Relaxed structures from a DFT study of Cl on O's site in amorphous Ga-Zn oxide (Ga:Zn = 1:1)

They can include metastable forms and reference structures, such as a clean host or a free molecule. Learned potentials proposed many of the starting structures, and made any amorphous part.

A periodic cell (ClGa36O89Zn36, charge +1), relaxed in r2SCAN:
162
Lattice="12.6973 0 0 0 12.6973 0 0 0 12.6973" pbc="T T T"
O 8 0.985 0.048
Zn 7.047 7.346 0.097
O 0.404 7.335 0.213
O 5.383 0.91 0.319
Zn 6.609 2.43 0.573
Ga 0.401 5.605 0.827
O 7.229 11.307 0.974
O 2.998 11.652 1.082
Zn 2.408 2.016 1.293
Zn 11.93 8.843 1.252
O 10.336 12.384 1.333
O 7.84 8.467 1.474
Ga 8.478 12.632 1.503
Ga 11.393 1.345 1.569
Zn 10.046 4.624 1.571
O 5.827 6.24 1.567
Zn 1.155 11.797 1.589
Zn 4.439 0.062 1.714
O 0.616 1.215 1.764
O 3.048 8.086 1.795
Cl 2.22 4.628 2.036
O 11.837 5.398 2.123
O 0.523 10.015 2.094
O 7.076 3.372 2.188
Ga 6.9 9.86 2.151
O 10.488 2.839 2.28
O 8.688 5.776 2.399
Ga 6.92 5.159 2.596
Ga 8.942 7.604 2.648
O 10.729 8.011 2.553
O 3.639 1.657 2.662
Zn 4.68 7.439 2.654
Ga 1.802 8.93 2.8
O 7.919 0.727 3.045
O 5.488 9.156 3.083
Ga 11.76 6.736 3.382
O 0.841 7.371 3.378
O 7.911 10.637 3.469
O 4.889 12.02 3.553
O 11.391 0.864 3.715
Ga 7.455 2.395 3.679
Zn 0.641 1.163 3.779
Ga 2.038 6.032 3.806
O 1.931 12.386 3.869
Zn 6.78 12.179 3.982
Ga 3.582 0.612 4.147
Ga 10.483 2.494 4.09
O 3.731 6.458 4.205
O 2.501 9.679 4.346
Zn 4.406 10.196 4.277
O 6.407 5.198 4.357
O 8.4 7.972 4.441
O 8.846 2.978 4.743
Zn 10.776 11.998 4.789
O 6.209 2.184 5.021
Ga 1.449 11.021 4.99
O 1.599 2.14 5.128
O 1.041 5.221 5.064
O 11.216 6.474 5.08
Ga 8.199 9.831 5.079
O 12.388 10.941 5.263
O 11.541 3.302 5.429
Zn 7.201 6.592 5.391
O 9.938 10.28 5.435
Zn 5.672 3.939 5.638
Ga 0.677 3.582 5.737
O 7.131 11.72 5.819
O 3.979 0.645 5.921
Zn 9.786 7.503 5.878
O 9.834 0.498 6.038
Ga 3.917 6.435 6.054
Zn 0.299 6.715 6.204
Zn 5.82 0.641 6.318
O 5.537 7.272 6.313
O 4.533 10.061 6.309
Zn 10.501 4.891 6.408
O 8.763 5.95 6.462
Ga 11.439 9.791 6.479
Zn 8.056 2.755 6.599
Zn 2.286 1.18 6.695
O 2.327 7.062 6.689
O 7.56 9.111 6.737
Zn 10.995 1.792 6.816
O 1.876 11.708 6.791
O 4.193 4.714 6.876
Ga 8.44 12.43 6.924
O 12.627 8.472 7.012
Ga 5.751 8.921 7.087
O 6.774 4.033 7.404
O 7.29 1.124 7.535
O 12.653 1.096 7.476
O 9.811 3.223 7.451
O 0.989 3.728 7.547
Ga 3.382 10.804 7.532
O 10.143 8.48 7.583
O 11.694 5.957 7.678
O 11.447 11.088 7.795
Ga 0.283 12.027 7.787
Zn 8.031 5.606 8.149
Ga 8.69 9.437 8.206
Zn 2.841 3.682 8.29
O 8.729 11.281 8.283
Ga 5.418 4.838 8.374
Ga 2.272 7.782 8.353
O 2.627 1.673 8.551
Ga 11.677 7.708 8.572
O 2.467 9.587 8.552
O 4.4 11.861 8.642
Zn 0.453 2.294 8.902
Zn 0.117 5.056 8.92
O 5.758 9.127 8.938
O 6.398 6.265 8.955
O 3.77 7.019 9.184
Ga 9.705 3.308 9.27
O 0.912 7.016 9.399
Zn 7.029 1.222 9.481
Ga 3.704 0.581 9.591
O 0.516 11.783 9.638
O 4.289 4.149 9.671
O 8.886 4.881 9.691
Zn 11.276 10.87 9.699
O 11.492 3.492 9.838
O 8.805 1.887 9.948
O 1.667 4.37 9.927
Ga 5.436 7.54 9.874
O 12.175 9.168 9.882
Zn 5.578 10.807 9.863
O 8.675 9.334 10.036
O 5.175 1.56 10.136
Zn 1.297 9.944 10.07
O 10.918 6.964 10.324
Zn 8.592 11.266 10.258
Zn 2.903 5.814 10.373
O 6.96 12.171 10.482
O 0.678 1.862 10.795
O 10.264 11.941 10.994
O 2.778 12.477 11.018
Ga 0.946 0.099 11.135
Ga 9.634 5.799 11.072
Zn 12.614 7.629 11.091
Ga 4.673 2.988 11.172
Ga 1.638 3.335 11.407
Zn 9.747 8.54 11.409
Zn 9.498 1.123 11.535
O 2.347 9.513 11.63
Ga 11.487 3.349 11.708
O 5.522 7.326 11.661
O 5.11 10.87 11.758
O 8.752 7.018 12.042
Ga 3.332 10.989 12.125
O 3.093 2.701 12.239
O 5.775 3.904 12.249
O 2.983 6.012 12.235
O 10.241 4.561 12.306
Ga 6.346 12.255 12.255
O 11.091 1.746 12.444
O 0.329 4.122 12.443
O 0.146 11.903 12.51
Zn 4.859 5.626 12.619
Zn 2.59 7.866 12.639
O 10.831 9.606 12.591
Ga 11.067 11.403 12.594

A periodic cell (ClGa36O89Zn36, charge +1), relaxed in HSE06:
162
Lattice="12.6973 0 0 0 12.6973 0 0 0 12.6973" pbc="T T T"
O 7.992 0.976 0.053
Zn 7.056 7.349 0.095
O 0.394 7.32 0.208
O 5.392 0.879 0.346
Zn 6.578 2.426 0.569
Ga 0.402 5.6 0.827
O 7.236 11.297 0.998
O 2.989 11.658 1.072
Zn 11.93 8.834 1.244
Zn 2.405 2.025 1.298
O 10.324 12.395 1.329
O 5.832 6.241 1.547
O 7.848 8.464 1.487
Ga 8.466 12.643 1.51
Ga 11.394 1.345 1.576
Zn 10.061 4.603 1.569
Zn 1.148 11.777 1.575
Zn 4.425 0.054 1.735
O 0.608 1.213 1.765
O 3.039 8.097 1.809
Cl 2.236 4.654 2.015
O 11.854 5.383 2.129
O 0.518 10 2.104
O 7.062 3.36 2.187
Ga 6.907 9.851 2.165
O 10.492 2.829 2.297
O 8.681 5.753 2.359
O 10.738 7.975 2.542
Ga 6.913 5.148 2.571
Zn 4.68 7.436 2.643
Ga 8.958 7.563 2.617
O 3.623 1.657 2.671
Ga 1.793 8.924 2.819
O 7.898 0.717 3.05
O 5.482 9.157 3.07
Ga 11.776 6.719 3.383
O 0.849 7.358 3.391
O 7.881 10.613 3.522
O 4.871 12.024 3.568
O 11.383 0.858 3.723
Ga 7.438 2.386 3.681
Zn 0.636 1.154 3.775
Ga 2.044 6.017 3.811
O 1.933 12.39 3.889
Zn 6.769 12.169 4.009
Ga 10.473 2.478 4.1
Ga 3.578 0.623 4.159
O 3.732 6.455 4.2
O 6.407 5.21 4.328
Zn 4.401 10.197 4.272
O 8.44 7.903 4.423
O 2.49 9.686 4.352
O 8.834 2.955 4.742
Zn 10.777 11.99 4.804
O 6.179 2.216 5.002
Ga 8.278 9.712 5.029
Ga 1.459 11.032 5.005
O 1.566 2.137 5.135
O 1.055 5.207 5.068
O 11.247 6.455 5.08
O 12.403 10.957 5.296
O 11.529 3.294 5.437
Zn 7.215 6.551 5.403
O 9.982 10.227 5.4
Zn 5.641 3.962 5.608
Ga 0.664 3.579 5.741
O 3.955 0.699 5.927
Zn 9.82 7.458 5.888
O 7.017 11.858 5.864
O 9.82 0.479 6.041
Ga 3.93 6.46 6.042
Zn 0.316 6.712 6.209
Zn 5.799 0.71 6.333
O 5.553 7.29 6.301
O 4.522 10.055 6.314
Zn 10.517 4.872 6.427
O 8.78 5.933 6.476
Ga 11.463 9.787 6.482
Zn 8.048 2.8 6.606
Zn 2.261 1.18 6.701
O 2.339 7.086 6.671
O 7.57 9.158 6.697
Zn 10.978 1.772 6.821
O 1.873 11.702 6.81
O 4.187 4.745 6.853
Ga 8.38 12.486 6.916
O 12.622 8.459 7.032
Ga 5.768 8.941 7.07
O 6.757 4.082 7.369
O 12.633 1.078 7.499
O 9.816 3.217 7.471
O 0.983 3.72 7.548
Ga 3.386 10.805 7.539
O 7.289 1.201 7.57
O 10.134 8.478 7.567
O 11.711 5.968 7.69
O 11.445 11.064 7.811
Ga 0.272 12.014 7.797
Zn 8.027 5.591 8.163
Ga 8.708 9.484 8.166
O 8.702 11.317 8.247
Zn 2.839 3.677 8.301
Ga 5.399 4.871 8.349
Ga 2.298 7.782 8.339
O 2.478 9.579 8.549
O 2.614 1.665 8.563
Ga 11.64 7.711 8.568
O 4.384 11.856 8.661
Zn 0.468 2.279 8.909
Zn 0.111 5.037 8.928
O 6.402 6.27 8.947
O 5.789 9.131 8.923
O 3.796 7.009 9.157
Ga 9.71 3.302 9.287
O 1.01 6.976 9.447
Zn 7.024 1.239 9.509
Ga 3.696 0.58 9.6
O 4.298 4.138 9.632
O 0.513 11.765 9.645
O 8.903 4.879 9.698
Zn 11.291 10.837 9.718
O 11.494 3.492 9.848
O 1.669 4.341 9.927
Ga 5.444 7.544 9.856
O 12.199 9.132 9.869
Zn 5.582 10.81 9.864
O 8.806 1.903 9.983
O 8.758 9.383 9.991
Zn 1.316 9.935 10.066
O 5.159 1.557 10.153
Zn 8.606 11.311 10.217
O 10.931 6.95 10.31
Zn 2.789 5.892 10.355
O 6.962 12.17 10.497
O 0.67 1.848 10.807
O 10.277 11.943 10.993
O 2.765 12.471 11.017
Ga 0.937 0.086 11.137
Ga 4.658 3.014 11.142
Ga 9.642 5.803 11.072
Zn 12.63 7.599 11.074
Ga 1.636 3.318 11.405
Zn 9.748 8.553 11.397
Zn 9.501 1.124 11.558
O 5.545 7.34 11.639
O 2.352 9.522 11.636
Ga 11.495 3.354 11.712
O 5.11 10.869 11.761
O 8.755 7.034 12.014
Ga 3.336 10.996 12.124
O 3.094 2.704 12.232
O 5.765 3.901 12.229
O 2.992 6.039 12.211
O 10.262 4.578 12.304
Ga 6.352 12.24 12.27
O 0.339 4.125 12.436
O 11.086 1.766 12.461
O 0.13 11.906 12.512
Zn 4.866 5.642 12.581
O 10.832 9.613 12.59
Ga 11.054 11.408 12.6
Zn 2.593 7.88 12.657

A periodic cell (Ga36O90Zn36), relaxed in r2SCAN:
162
Lattice="12.6973 0 0 0 12.6973 0 0 0 12.6973" pbc="T T T"
O 8.063 1.03 0.078
O 5.455 1.051 0.143
Zn 7.067 7.255 0.117
O 0.458 7.245 0.248
Zn 6.73 2.507 0.452
Zn 3.696 1.087 0.805
O 7.257 11.305 0.932
O 2.981 11.974 0.939
Ga 0.586 5.506 0.963
Zn 12.035 8.778 1.223
O 7.924 8.495 1.369
O 10.337 12.437 1.379
O 5.86 6.224 1.511
Ga 8.473 12.64 1.521
Ga 11.31 1.44 1.597
Zn 10.066 4.638 1.569
Zn 1.26 11.705 1.686
O 3.111 8.132 1.796
O 0.44 1.528 1.966
O 7.072 3.384 2.146
O 1.881 4.751 2.111
O 11.825 5.378 2.106
Ga 6.925 9.848 2.112
O 0.603 9.931 2.118
Zn 1.843 2.844 2.241
O 8.69 5.825 2.332
O 10.336 2.848 2.353
O 10.762 8.009 2.52
O 3.389 1.794 2.604
Ga 6.95 5.165 2.57
Zn 4.701 7.393 2.64
Ga 8.969 7.646 2.636
Ga 1.838 8.825 2.88
O 7.878 0.708 3.063
O 5.583 9.073 3.109
Ga 11.774 6.714 3.354
O 0.881 7.272 3.369
O 7.994 10.615 3.385
O 4.887 11.876 3.522
Ga 7.389 2.38 3.638
Ga 2.028 5.793 3.621
O 1.835 12.293 3.742
Ga 3.595 0.447 3.833
O 11.234 0.817 3.833
Zn 0.462 1.008 3.891
Zn 6.73 12.108 3.913
O 3.696 6.348 4.086
Ga 10.389 2.468 4.156
O 6.432 5.231 4.318
Zn 4.454 10.129 4.299
O 8.403 7.985 4.414
O 2.52 9.643 4.401
O 8.738 2.936 4.778
O 6.058 2.214 4.894
Zn 10.692 11.944 4.864
Ga 1.446 10.988 5.009
O 1.458 2.085 5.126
O 1.112 5.141 5.056
O 11.249 6.498 5.064
Ga 8.174 9.862 5.072
O 12.38 10.935 5.304
Zn 7.219 6.608 5.382
O 11.475 3.294 5.466
O 9.946 10.2 5.474
Zn 5.65 3.974 5.57
O 3.872 0.551 5.684
O 7.194 11.517 5.71
Ga 0.62 3.558 5.778
Zn 9.792 7.51 5.845
Ga 3.893 6.43 5.924
O 9.765 0.456 6.129
Zn 0.376 6.69 6.146
Zn 5.64 0.785 6.219
O 5.518 7.267 6.244
O 4.553 9.995 6.344
Zn 10.526 4.893 6.416
O 8.793 5.93 6.434
Ga 11.469 9.749 6.507
Zn 2.286 1.12 6.6
Zn 8.029 2.749 6.624
O 2.357 7.101 6.634
O 4.184 4.739 6.773
O 7.61 9.007 6.762
O 1.839 11.657 6.83
Zn 10.949 1.744 6.882
Ga 8.308 12.386 6.881
O 12.655 8.431 7.029
Ga 5.795 8.87 7.11
O 6.743 4.041 7.348
O 7.137 1.081 7.418
O 9.776 3.203 7.478
Ga 3.379 10.758 7.529
O 12.576 1.021 7.569
O 0.961 3.685 7.58
O 11.802 5.906 7.613
O 10.151 8.399 7.608
O 11.415 10.977 7.889
Ga 0.234 11.963 7.9
Zn 8.055 5.536 8.117
Ga 8.743 9.44 8.209
Zn 2.8 3.649 8.321
Ga 5.372 4.92 8.271
Ga 2.363 7.734 8.33
O 8.537 11.27 8.277
O 2.625 1.619 8.455
Ga 11.687 7.619 8.543
O 2.525 9.535 8.598
O 4.422 11.832 8.603
Zn 0.473 2.25 8.937
O 6.442 6.279 8.877
Zn 0.054 5.016 9.031
O 5.869 9.104 8.974
O 3.853 6.943 9.152
Ga 9.696 3.265 9.299
Zn 7.007 1.166 9.416
Ga 3.708 0.567 9.52
O 1.129 6.9 9.461
O 4.292 4.16 9.559
O 8.868 4.839 9.702
O 0.486 11.658 9.735
Zn 11.173 10.583 9.793
O 8.789 1.803 9.895
O 11.482 3.427 9.867
Ga 5.482 7.498 9.868
O 12.236 8.97 9.914
Zn 5.586 10.806 9.859
O 5.186 1.578 9.967
O 1.651 4.261 9.986
O 9.178 9.52 10.034
Zn 1.312 9.846 10.098
O 11.196 6.562 10.194
Zn 8.655 11.425 10.232
Zn 2.78 5.838 10.363
O 6.956 12.157 10.514
O 0.715 1.792 10.822
O 2.806 12.45 10.943
Ga 4.767 3.022 11.026
Ga 9.711 5.803 11.01
O 10.343 11.978 11.027
Zn 12.683 7.437 11.104
Ga 0.968 0.033 11.178
Zn 9.522 1.139 11.53
Ga 1.713 3.223 11.485
O 5.561 7.3 11.648
Ga 11.536 3.393 11.743
Zn 9.573 8.713 11.746
O 2.342 9.525 11.705
O 8.727 7.062 11.843
O 5.106 10.854 11.765
O 3.274 2.626 12.114
O 5.88 3.956 12.099
Ga 3.338 11.01 12.14
O 2.988 5.987 12.245
O 10.248 4.588 12.301
Ga 6.3 12.247 12.293
O 11.068 1.807 12.471
O 0.409 4.048 12.512
Zn 4.86 5.592 12.56
Zn 2.58 7.841 12.673
O 10.887 9.679 12.671
Ga 11.11 11.489 12.655
O 0.183 11.993 12.662

A periodic cell (Ga36O90Zn36), relaxed in HSE06:
162
Lattice="12.6973 0 0 0 12.6973 0 0 0 12.6973" pbc="T T T"
O 5.461 1.038 0.148
O 8.061 1.028 0.076
Zn 7.086 7.255 0.111
O 0.452 7.236 0.245
Zn 6.722 2.505 0.452
Zn 3.708 1.078 0.814
O 7.257 11.304 0.935
O 2.98 11.968 0.929
Ga 0.577 5.506 0.968
Zn 12.021 8.779 1.232
O 7.922 8.491 1.379
O 10.333 12.453 1.37
O 5.865 6.224 1.509
Ga 8.47 12.644 1.513
Ga 11.309 1.455 1.596
Zn 10.066 4.644 1.572
Zn 1.269 11.672 1.674
O 3.096 8.129 1.811
O 0.428 1.566 1.975
O 7.068 3.384 2.15
O 1.87 4.763 2.117
O 11.822 5.385 2.11
Ga 6.928 9.843 2.112
O 0.602 9.917 2.126
Zn 1.853 2.856 2.248
O 8.684 5.828 2.331
O 10.338 2.853 2.36
O 10.757 8 2.527
O 3.387 1.792 2.607
Ga 6.95 5.165 2.566
Zn 4.698 7.393 2.634
Ga 8.965 7.644 2.643
Ga 1.83 8.817 2.897
O 7.867 0.707 3.049
O 5.57 9.084 3.088
Ga 11.772 6.713 3.362
O 0.875 7.27 3.39
O 7.99 10.605 3.386
O 4.883 11.888 3.543
Ga 7.393 2.376 3.633
Ga 2.024 5.794 3.629
O 1.835 12.297 3.747
Ga 3.591 0.454 3.841
O 11.232 0.819 3.835
Zn 0.462 1.011 3.881
Zn 6.735 12.1 3.905
O 3.689 6.346 4.09
Ga 10.393 2.465 4.156
O 6.435 5.241 4.309
Zn 4.45 10.133 4.294
O 8.403 7.988 4.416
O 2.513 9.653 4.402
O 8.74 2.917 4.774
O 6.065 2.22 4.889
Zn 10.698 11.943 4.869
Ga 1.447 10.997 5.011
O 1.44 2.085 5.133
O 1.108 5.133 5.056
O 11.244 6.497 5.064
Ga 8.185 9.865 5.073
O 12.385 10.931 5.301
Zn 7.22 6.61 5.384
O 11.47 3.291 5.47
O 9.957 10.185 5.473
Zn 5.651 3.983 5.552
O 3.869 0.578 5.684
O 7.212 11.517 5.701
Ga 0.612 3.558 5.784
Ga 3.898 6.437 5.922
Zn 9.789 7.506 5.85
O 9.767 0.451 6.13
Zn 0.375 6.69 6.146
Zn 5.638 0.81 6.215
O 5.517 7.281 6.239
Zn 10.524 4.896 6.419
O 8.79 5.932 6.445
O 4.556 9.999 6.35
Ga 11.481 9.752 6.506
Zn 2.281 1.123 6.601
Zn 8.034 2.749 6.622
O 2.364 7.097 6.637
O 4.194 4.748 6.757
O 7.612 9.021 6.766
O 1.838 11.653 6.834
Zn 10.946 1.741 6.881
Ga 8.307 12.39 6.875
O 12.65 8.428 7.028
Ga 5.799 8.875 7.109
O 6.741 4.033 7.34
O 7.138 1.076 7.418
O 9.776 3.199 7.489
Ga 3.376 10.748 7.533
O 12.567 1.016 7.587
O 0.959 3.679 7.583
O 11.804 5.911 7.614
O 10.156 8.402 7.608
O 11.433 10.973 7.887
Ga 0.242 11.966 7.907
Zn 8.045 5.522 8.124
Ga 8.761 9.455 8.194
Zn 2.793 3.632 8.336
Ga 5.369 4.907 8.255
Ga 2.366 7.725 8.329
O 8.557 11.279 8.266
O 2.627 1.609 8.457
Ga 11.687 7.622 8.539
O 2.515 9.524 8.587
O 4.404 11.818 8.616
Zn 0.463 2.251 8.945
O 6.427 6.268 8.86
Zn 0.056 5.019 9.028
O 5.858 9.095 8.97
O 3.848 6.944 9.159
Ga 9.695 3.265 9.306
Zn 7.006 1.162 9.42
Ga 3.704 0.56 9.524
O 4.299 4.144 9.542
O 1.133 6.895 9.461
O 8.877 4.84 9.707
O 0.487 11.656 9.74
Zn 11.183 10.585 9.788
O 8.787 1.812 9.906
O 11.478 3.427 9.876
Ga 5.482 7.487 9.856
O 12.237 8.964 9.915
Zn 5.584 10.796 9.861
O 5.179 1.569 9.97
O 1.655 4.255 9.989
O 9.178 9.53 10.018
Zn 1.317 9.841 10.094
O 11.194 6.562 10.187
Zn 8.661 11.432 10.216
Zn 2.771 5.842 10.367
O 6.958 12.148 10.517
O 0.717 1.787 10.826
O 2.798 12.446 10.942
Ga 4.758 3.018 11.018
Ga 9.717 5.805 11.01
O 10.342 11.975 11.032
Zn 12.681 7.426 11.098
Ga 0.966 0.03 11.18
Zn 9.525 1.142 11.537
Ga 1.709 3.217 11.484
O 5.593 7.29 11.63
Ga 11.538 3.403 11.746
Zn 9.584 8.726 11.72
O 2.344 9.528 11.705
O 8.754 7.07 11.848
O 5.104 10.854 11.765
O 3.27 2.623 12.104
O 5.872 3.944 12.086
Ga 3.34 11.009 12.133
O 3.007 6.001 12.238
O 10.255 4.596 12.302
Ga 6.302 12.238 12.292
O 11.067 1.822 12.474
O 0.413 4.06 12.502
Zn 4.877 5.598 12.551
Zn 2.575 7.843 12.689
O 10.886 9.689 12.676
Ga 11.108 11.495 12.658
O 0.178 12.001 12.665

A periodic cell (Ga36O90Zn36), relaxed in r2SCAN:
162
Lattice="12.6973 0 0 0 12.6973 0 0 0 12.6973" pbc="T T T"
O 8.066 1.012 0.082
O 5.456 1.06 0.142
Zn 7.064 7.323 0.108
O 0.449 7.241 0.244
Zn 6.744 2.503 0.467
Zn 3.7 1.093 0.81
O 2.955 11.989 0.932
Ga 0.562 5.506 0.968
O 7.226 11.31 0.97
Zn 11.993 8.76 1.236
O 10.337 12.39 1.362
O 5.84 6.221 1.537
O 7.849 8.483 1.452
Ga 8.475 12.624 1.525
Ga 11.314 1.403 1.58
Zn 10.048 4.633 1.566
Zn 1.23 11.717 1.67
O 3.088 8.121 1.801
O 0.452 1.489 1.943
O 1.849 4.746 2.124
O 11.8 5.386 2.11
O 0.575 9.938 2.102
Zn 1.837 2.837 2.236
O 7.07 3.38 2.161
Ga 6.878 9.854 2.153
O 10.355 2.83 2.327
O 8.692 5.801 2.39
O 3.392 1.803 2.606
Ga 6.938 5.166 2.584
Ga 8.945 7.634 2.649
O 10.74 8.016 2.56
Zn 4.68 7.385 2.656
Ga 1.807 8.829 2.866
O 7.909 0.711 3.069
O 5.535 9.071 3.138
Ga 11.75 6.708 3.374
O 0.854 7.277 3.37
O 7.945 10.625 3.43
O 4.888 11.88 3.507
Ga 2.003 5.801 3.624
Ga 7.417 2.383 3.65
O 1.841 12.3 3.74
Ga 3.603 0.453 3.832
O 11.245 0.819 3.816
Zn 0.472 1.011 3.886
Zn 6.727 12.138 3.916
Ga 10.407 2.478 4.137
O 3.667 6.343 4.111
O 6.411 5.219 4.336
Zn 4.418 10.144 4.295
O 8.393 7.987 4.441
O 2.492 9.636 4.392
O 8.768 2.961 4.775
O 6.125 2.191 4.945
Zn 10.684 11.96 4.854
Ga 1.433 10.991 4.991
O 1.476 2.1 5.11
O 1.085 5.161 5.065
O 11.236 6.485 5.093
Ga 8.149 9.865 5.093
O 12.367 10.937 5.289
Zn 7.198 6.605 5.389
O 11.481 3.302 5.461
O 9.916 10.238 5.481
Zn 5.657 3.948 5.589
O 3.918 0.567 5.673
Ga 0.621 3.562 5.765
O 7.152 11.608 5.756
Ga 3.859 6.407 5.948
Zn 9.781 7.52 5.857
O 9.775 0.476 6.123
Zn 5.722 0.664 6.201
Zn 0.34 6.702 6.168
O 5.482 7.25 6.259
O 4.52 10.006 6.329
Zn 10.499 4.9 6.43
O 8.772 5.958 6.46
Ga 11.441 9.771 6.511
Zn 2.348 1.156 6.576
Zn 8.026 2.732 6.62
O 2.323 7.062 6.683
O 4.175 4.714 6.806
O 7.549 9.044 6.755
O 1.855 11.686 6.797
Zn 10.948 1.77 6.873
Ga 8.352 12.389 6.927
O 12.626 8.443 7.035
Ga 5.737 8.864 7.101
O 6.76 4.049 7.361
O 7.178 1.082 7.463
O 12.59 1.074 7.546
O 9.775 3.224 7.478
Ga 3.367 10.766 7.53
O 0.987 3.71 7.564
O 10.136 8.455 7.603
O 11.73 5.934 7.695
O 11.446 11.047 7.848
Ga 0.272 12.017 7.838
Zn 8.05 5.56 8.144
Ga 8.675 9.413 8.218
Zn 2.845 3.666 8.291
Ga 5.395 4.903 8.288
O 8.631 11.257 8.302
O 2.637 1.64 8.446
Ga 2.303 7.744 8.36
Ga 11.654 7.672 8.574
O 2.473 9.553 8.578
O 4.41 11.838 8.603
Zn 0.512 2.262 8.929
O 6.416 6.301 8.885
Zn 0.135 5.01 8.952
O 5.763 9.118 8.954
O 3.791 6.98 9.201
Ga 9.716 3.281 9.301
Zn 7.039 1.159 9.44
Ga 3.717 0.583 9.519
O 1.014 6.928 9.466
O 4.311 4.172 9.586
O 8.873 4.847 9.713
O 0.503 11.736 9.698
Zn 11.29 10.783 9.756
O 8.818 1.821 9.908
O 11.505 3.474 9.858
Ga 5.45 7.52 9.877
O 12.215 9.083 9.901
Zn 5.577 10.812 9.868
O 5.2 1.582 9.97
O 1.683 4.278 9.974
O 8.761 9.333 10.053
Zn 1.316 9.9 10.105
O 10.945 6.906 10.324
Zn 8.598 11.258 10.287
Zn 2.817 5.82 10.393
O 6.96 12.153 10.526
O 0.72 1.827 10.825
O 2.803 12.464 10.939
Ga 4.789 3.017 11.043
O 10.288 11.904 11.027
Ga 9.65 5.766 11.082
Zn 12.645 7.517 11.116
Ga 0.971 0.067 11.187
Zn 9.519 1.099 11.522
Ga 1.733 3.255 11.488
Zn 9.782 8.523 11.455
Ga 11.561 3.347 11.73
O 5.55 7.311 11.656
O 2.34 9.529 11.7
O 5.096 10.861 11.774
O 8.774 7 12.043
O 3.282 2.631 12.118
O 5.899 3.955 12.112
Ga 3.329 11.018 12.142
O 10.266 4.529 12.303
O 2.997 5.976 12.268
Ga 6.299 12.246 12.305
O 11.086 1.754 12.446
O 0.413 4.048 12.512
Zn 4.882 5.596 12.582
O 10.896 9.595 12.603
Ga 11.094 11.404 12.647
O 0.16 11.966 12.623
Zn 2.571 7.835 12.674
